Relaxed crystal structures

Sm3Tl5 (Cmcm), relaxed in PBEsol:
{"group": "Cmcm", "cell": {"a": 10.069, "b": 8.122, "c": 10.44}, "sites": [["Sm", "4c", 0, 0.6177, 0.25], ["Sm", "8e", 0.2049, 0, 0], ["Tl", "4c", 0, 0.0042, 0.25], ["Tl", "8f", 0, 0.3045, 0.4595], ["Tl", "8g", 0.2189, 0.2899, 0.25]]}

La3Pb5 (Cmcm), relaxed in r2SCAN:
{"group": "Cmcm", "cell": {"a": 10.805, "b": 8.552, "c": 10.831}, "sites": [["La", "4c", 0, 0.6174, 0.25], ["La", "8e", 0.2051, 0, 0], ["Pb", "4c", 0, 0.0153, 0.25], ["Pb", "8f", 0, 0.3067, 0.4573], ["Pb", "8g", 0.219, 0.2805, 0.25]]}

Sm3Hg5 (Cmcm), relaxed in r2SCAN:
{"group": "Cmcm", "cell": {"a": 10.205, "b": 7.765, "c": 10.314}, "sites": [["Sm", "4c", 0, 0.5856, 0.25], ["Sm", "8e", 0.2073, 0, 0], ["Hg", "4c", 0, -0.018, 0.25], ["Hg", "8f", 0, 0.3001, 0.466], ["Hg", "8g", 0.213, 0.2616, 0.25]]}

SmHg2 (P6/mmm), relaxed in r2SCAN:
{"group": "P6/mmm", "cell": {"a": 4.913, "c": 3.538}, "sites": [["Sm", "1a", 0, 0, 0], ["Hg", "2d", "1/3", "2/3", 0.5]]}

Sm3Hg5 (P-62m), relaxed in r2SCAN:
{"group": "P-62m", "cell": {"a": 7.849, "c": 3.916}, "sites": [["Sm", "3g", 0.3832, 0, 0.5], ["Hg", "2c", "1/3", "2/3", 0], ["Hg", "3f", 0.7661, 0, 0]]}

Sm3Tl5 (Cmmm), relaxed in r2SCAN:
{"group": "Cmmm", "cell": {"a": 9.068, "b": 9.896, "c": 4.957}, "sites": [["Sm", "2a", 0, 0, 0], ["Sm", "4j", 0, 0.2804, 0.5], ["Tl", "2b", 0.5, 0, 0], ["Tl", "4e", 0.25, 0.25, 0], ["Tl", "4h", 0.2287, 0, 0.5]]}

Sm3Bi5 (I4/mmm), relaxed in r2SCAN:
{"group": "I4/mmm", "cell": {"a": 4.578, "c": 24.369}, "sites": [["Sm", "2a", 0, 0, 0], ["Sm", "4e", 0, 0, 0.361], ["Bi", "2b", 0, 0, 0.5], ["Bi", "4e", 0, 0, 0.127], ["Bi", "4d", 0, 0.5, 0.25]]}

Sm3Hg5 (Cmcm), relaxed in PBEsol:
{"group": "Cmcm", "cell": {"a": 10.066, "b": 7.668, "c": 10.206}, "sites": [["Sm", "4c", 0, 0.5844, 0.25], ["Sm", "8e", 0.2076, 0, 0], ["Hg", "4c", 0, 0.9822, 0.25], ["Hg", "8f", 0, 0.2993, 0.4659], ["Hg", "8g", 0.2139, 0.2637, 0.25]]}
